Relaxed surfaces of HgMoO4 (P2/c)

Miller indices refer to the conventional cell with roughly a = 5.1 Å, b = 6.0 Å, c = 5.1 Å, beta = 91.5°. A slab's termination, or an adsorbate's site, needn't be the most stable one. Unless it was free, the lattice is the bulk crystal's, which may come from another functional.

A (010) slab with H2O added as an adsorbate (2 H, 8 Hg, 8 Mo and 33 O atoms), relaxed in r2SCAN+U with the first 16 atoms held:
51
Lattice="5.0157 5.2068 0 -5.1467 5.2068 0 0 0 24.8882" pbc="T T F"
O -0.494 1.126 6.02
O 2.953 4.046 6.023
O -2.125 4.052 6.02
O -0.551 6.336 6.019
Hg 1.221 2.588 6.73
Hg 1.17 7.801 6.717
Mo -1.341 5.196 7.074
Mo 3.737 5.189 7.076
O 0.125 4.153 7.695
O -2.807 6.24 7.691
O 2.269 6.237 7.691
O 0.06 9.357 7.694
O -0.209 1.017 8.789
O -2.406 4.172 8.791
O 2.678 4.175 8.794
O -0.277 6.224 8.788
Mo -3.878 5.207 9.38
Mo 1.202 5.209 9.375
Hg -1.301 2.605 9.89
Hg -1.365 7.815 9.88
O 1.893 6.415 10.446
O 0.508 4.008 10.465
O -3.199 6.418 10.451
O 0.461 9.211 10.472
O 3.067 4.03 11.916
O -0.666 6.518 11.924
O -0.586 1.242 11.97
O -2.035 4.108 11.982
Hg 1.215 2.672 12.507
Hg 1.192 7.857 12.51
Mo 3.754 5.202 13.026
Mo -1.345 5.331 13.034
O 0.138 4.288 13.587
O -2.832 6.331 13.632
O 2.279 6.291 13.589
O 0.103 9.443 13.618
O 2.681 4.193 14.653
O -0.235 6.369 14.703
O -0.252 1.039 14.758
O -2.335 4.332 14.772
Mo 1.249 5.263 15.274
Mo -3.872 5.294 15.363
Hg -1.297 2.684 15.47
Hg -1.285 7.82 15.867
O 0.496 4.109 16.359
O 2.054 6.346 16.374
O -3.201 6.476 16.43
O 0.465 9.316 16.432
H 1.975 3.584 17.542
O 2.924 3.6 17.773
H 3.16 4.537 17.772

A (010) slab with H2O added as an adsorbate (2 H, 8 Hg, 8 Mo and 33 O atoms), relaxed in r2SCAN+U with the first 16 atoms held:
51
Lattice="5.0157 5.2068 0 -5.1467 5.2068 0 0 0 24.8882" pbc="T T F"
O -0.494 1.126 6.02
O 2.953 4.046 6.023
O -2.125 4.052 6.02
O -0.551 6.336 6.019
Hg 1.221 2.588 6.73
Hg 1.17 7.801 6.717
Mo -1.341 5.196 7.074
Mo 3.737 5.189 7.076
O 0.125 4.153 7.695
O -2.807 6.24 7.691
O 2.269 6.237 7.691
O 0.06 9.357 7.694
O -0.209 1.017 8.789
O -2.406 4.172 8.791
O 2.678 4.175 8.794
O -0.277 6.224 8.788
Mo -3.883 5.195 9.375
Mo 1.199 5.198 9.379
Hg -1.311 2.591 9.878
Hg -1.376 7.798 9.892
O 0.522 3.987 10.457
O -3.186 6.395 10.459
O 1.874 6.404 10.465
O 0.439 9.199 10.453
O -0.601 1.21 11.908
O -2.015 3.926 11.93
O 3.05 3.999 11.983
O -0.645 6.337 11.972
Hg 1.249 2.568 12.503
Hg 1.14 7.797 12.508
Mo -1.334 5.117 13.032
Mo 3.728 5.25 13.029
O 0.153 4.123 13.635
O -2.816 6.166 13.584
O 2.233 6.22 13.618
O 0.058 9.371 13.59
O -0.213 1.059 14.65
O -2.444 4.087 14.706
O 2.723 4.215 14.767
O -0.345 6.124 14.766
Mo -3.925 5.195 15.273
Mo 1.191 5.163 15.364
Hg -1.379 7.773 15.462
Hg -1.393 2.631 15.867
O 0.517 3.984 16.433
O -3.173 6.349 16.356
O 1.863 6.353 16.43
O 0.284 9.323 16.375
H 0.494 1.669 17.553
H -0.682 0.701 17.76
O -0.457 1.641 17.772

A (010) slab with NH3 added as an adsorbate (3 H, 8 Hg, 8 Mo, 1 N and 32 O atoms), relaxed in r2SCAN+U with the first 16 atoms held:
52
Lattice="5.0157 5.2068 0 -5.1467 5.2068 0 0 0 24.8882" pbc="T T F"
O -0.494 1.126 6.02
O 2.953 4.046 6.023
O -2.125 4.052 6.02
O -0.551 6.336 6.019
Hg 1.221 2.588 6.73
Hg 1.17 7.801 6.717
Mo -1.341 5.196 7.074
Mo 3.737 5.189 7.076
O 0.125 4.153 7.695
O -2.807 6.24 7.691
O 2.269 6.237 7.691
O 0.06 9.357 7.694
O -0.209 1.017 8.789
O -2.406 4.172 8.791
O 2.678 4.175 8.794
O -0.277 6.224 8.788
Mo -3.879 5.224 9.372
Mo 1.21 5.235 9.378
Hg -1.286 2.651 9.88
Hg -1.367 7.834 9.904
O -3.185 6.427 10.43
O 1.885 6.451 10.43
O 0.548 4.034 10.493
O 0.441 9.239 10.486
O -0.638 1.508 11.902
O -1.985 4.191 11.954
O 3.03 4.296 12.05
O -0.633 6.611 11.975
Hg 1.233 2.802 12.516
Hg 1.155 8.06 12.493
Mo -1.3 5.364 13.056
Mo 3.73 5.533 13.054
O -2.777 6.489 13.575
O 0.097 9.739 13.57
O 0.213 4.444 13.656
O 2.233 6.551 13.66
O -0.113 1.443 14.658
O -2.386 4.379 14.667
O -0.376 6.403 14.827
O 2.865 4.66 14.856
Mo -3.796 5.439 15.255
Mo 1.238 5.559 15.393
Hg -1.392 8.101 15.366
Hg -1.04 2.701 15.972
O 0.408 9.553 16.339
O -3.013 6.526 16.378
O 0.743 4.311 16.475
O 1.765 6.782 16.481
H -1.833 4.817 17.421
H -2.918 3.583 17.589
N -1.927 3.819 17.6
H -1.513 3.599 18.497

A (010) slab with NH3 added as an adsorbate (3 H, 8 Hg, 8 Mo, 1 N and 32 O atoms), relaxed in r2SCAN+U with the first 16 atoms held:
52
Lattice="5.0157 5.2068 0 -5.1467 5.2068 0 0 0 24.8882" pbc="T T F"
O -0.494 1.126 6.02
O 2.953 4.046 6.023
O -2.125 4.052 6.02
O -0.551 6.336 6.019
Hg 1.221 2.588 6.73
Hg 1.17 7.801 6.717
Mo -1.341 5.196 7.074
Mo 3.737 5.189 7.076
O 0.125 4.153 7.695
O -2.807 6.24 7.691
O 2.269 6.237 7.691
O 0.06 9.357 7.694
O -0.209 1.017 8.789
O -2.406 4.172 8.791
O 2.678 4.175 8.794
O -0.277 6.224 8.788
Mo -3.881 5.2 9.373
Mo 1.202 5.203 9.378
Hg -1.297 2.604 9.887
Hg -1.372 7.801 9.897
O 1.879 6.418 10.449
O 0.527 3.999 10.464
O -3.181 6.403 10.45
O 0.432 9.21 10.46
O -0.632 1.286 11.927
O -1.987 3.972 11.928
O 3.03 4.059 11.996
O -0.598 6.381 12.036
Hg 1.244 2.572 12.526
Hg 1.178 7.839 12.482
Mo 3.73 5.284 13.037
Mo -1.293 5.124 13.065
O -2.768 6.231 13.587
O 0.092 9.479 13.553
O 0.205 4.169 13.668
O 2.232 6.281 13.658
O -0.111 1.17 14.658
O -2.399 4.1 14.652
O 2.864 4.372 14.819
O -0.377 6.113 14.865
Mo -3.801 5.168 15.256
Mo 1.258 5.292 15.396
Hg -1.387 7.829 15.368
Hg -1.026 2.459 15.954
O 0.399 9.276 16.331
O -3.001 6.235 16.387
O 0.794 4.036 16.485
O 1.808 6.512 16.476
H -1.872 4.575 17.371
N -1.857 3.583 17.608
H -2.818 3.266 17.72
H -1.326 3.443 18.458

A (010) slab with NH3 added as an adsorbate (3 H, 8 Hg, 8 Mo, 1 N and 32 O atoms), relaxed in r2SCAN+U with the first 16 atoms held:
52
Lattice="5.0157 5.2068 0 -5.1467 5.2068 0 0 0 24.8882" pbc="T T F"
O -0.494 1.126 6.02
O 2.953 4.046 6.023
O -2.125 4.052 6.02
O -0.551 6.336 6.019
Hg 1.221 2.588 6.73
Hg 1.17 7.801 6.717
Mo -1.341 5.196 7.074
Mo 3.737 5.189 7.076
O 0.125 4.153 7.695
O -2.807 6.24 7.691
O 2.269 6.237 7.691
O 0.06 9.357 7.694
O -0.209 1.017 8.789
O -2.406 4.172 8.791
O 2.678 4.175 8.794
O -0.277 6.224 8.788
Mo -3.88 5.223 9.372
Mo 1.208 5.234 9.377
Hg -1.291 2.648 9.878
Hg -1.365 7.834 9.901
O -3.18 6.424 10.43
O 1.886 6.445 10.432
O 0.546 4.031 10.492
O 0.441 9.238 10.488
O -0.626 1.483 11.891
O -1.985 4.162 11.979
O -0.635 6.59 11.966
O 3.035 4.278 12.077
Hg 1.231 2.803 12.512
Hg 1.133 8.057 12.505
Mo -1.304 5.357 13.059
Mo 3.728 5.54 13.062
O -2.788 6.475 13.561
O 0.093 9.73 13.601
O 0.211 4.435 13.668
O 2.235 6.546 13.657
O -0.138 1.437 14.647
O -2.373 4.401 14.703
O -0.368 6.414 14.8
O 2.843 4.648 14.883
Mo -3.794 5.459 15.26
Mo 1.212 5.52 15.403
Hg -1.365 8.106 15.357
Hg -1.092 2.665 15.973
O -3.059 6.6 16.349
O 0.432 9.58 16.377
O 0.658 4.307 16.497
O 1.732 6.751 16.486
H -2.962 3.85 17.436
N -1.979 3.681 17.671
H -1.498 4.557 17.844
H -1.936 3.093 18.493

A (010) slab with NH3 added as an adsorbate (3 H, 8 Hg, 8 Mo, 1 N and 32 O atoms), relaxed in r2SCAN+U with the first 16 atoms held:
52
Lattice="5.0157 5.2068 0 -5.1467 5.2068 0 0 0 24.8882" pbc="T T F"
O -0.494 1.126 6.02
O 2.953 4.046 6.023
O -2.125 4.052 6.02
O -0.551 6.336 6.019
Hg 1.221 2.588 6.73
Hg 1.17 7.801 6.717
Mo -1.341 5.196 7.074
Mo 3.737 5.189 7.076
O 0.125 4.153 7.695
O -2.807 6.24 7.691
O 2.269 6.237 7.691
O 0.06 9.357 7.694
O -0.209 1.017 8.789
O -2.406 4.172 8.791
O 2.678 4.175 8.794
O -0.277 6.224 8.788
Mo -3.88 5.212 9.373
Mo 1.205 5.219 9.379
Hg -1.294 2.626 9.88
Hg -1.368 7.818 9.899
O -3.182 6.415 10.44
O 1.881 6.432 10.443
O 0.538 4.013 10.477
O 0.438 9.222 10.472
O -0.63 1.39 11.903
O -1.983 4.072 11.936
O 3.032 4.169 12.02
O -0.616 6.491 11.991
Hg 1.236 2.689 12.514
Hg 1.163 7.955 12.487
Mo -1.3 5.246 13.049
Mo 3.726 5.411 13.038
O -2.778 6.352 13.567
O 2.23 6.411 13.645
O 0.09 9.606 13.56
O 0.206 4.303 13.655
O -0.128 1.298 14.649
O -2.402 4.233 14.656
O 2.855 4.508 14.834
O -0.385 6.251 14.829
Mo -3.805 5.297 15.249
Mo 1.235 5.403 15.384
Hg -1.39 7.959 15.351
Hg -1.057 2.565 15.957
O 0.398 9.414 16.338
O -3.022 6.389 16.365
O 0.745 4.161 16.475
O 1.764 6.635 16.461
H -1.79 4.68 17.443
H -2.931 3.489 17.563
N -1.931 3.685 17.597
H -1.544 3.423 18.494

A (010) slab (8 Hg, 8 Mo and 32 O atoms), relaxed in r2SCAN+U with the first 16 atoms held:
48
Lattice="5.0157 5.2068 0 -5.1467 5.2068 0 0 0 24.8882" pbc="T T F"
O -0.494 1.126 6.02
O 2.953 4.046 6.023
O -2.125 4.052 6.02
O -0.551 6.336 6.019
Hg 1.221 2.588 6.73
Hg 1.17 7.801 6.717
Mo -1.341 5.196 7.074
Mo 3.737 5.189 7.076
O 0.125 4.153 7.695
O -2.807 6.24 7.691
O 2.269 6.237 7.691
O 0.06 9.357 7.694
O -0.209 1.017 8.789
O -2.406 4.172 8.791
O 2.678 4.175 8.794
O -0.277 6.224 8.788
Mo -3.881 5.202 9.378
Mo 1.201 5.208 9.377
Hg -1.303 2.604 9.883
Hg -1.374 7.808 9.882
O 0.519 4.003 10.465
O -3.195 6.409 10.453
O 1.886 6.414 10.453
O 0.449 9.207 10.466
O -0.591 1.248 11.932
O -2.029 4.046 11.944
O 3.056 4.044 11.948
O -0.653 6.451 11.928
Hg 1.231 2.644 12.516
Hg 1.164 7.85 12.512
Mo -1.339 5.25 13.019
Mo 3.743 5.25 13.022
O 0.136 4.231 13.609
O -2.81 6.286 13.607
O 2.267 6.284 13.606
O 0.075 9.439 13.607
O -0.198 1.094 14.703
O -2.406 4.221 14.711
O 2.678 4.226 14.711
O -0.259 6.308 14.701
Mo -3.88 5.255 15.327
Mo 1.208 5.271 15.327
Hg -1.294 2.659 15.662
Hg -1.382 7.855 15.664
O 0.424 4.126 16.379
O -3.101 6.401 16.384
O 1.99 6.412 16.384
O 0.35 9.32 16.38
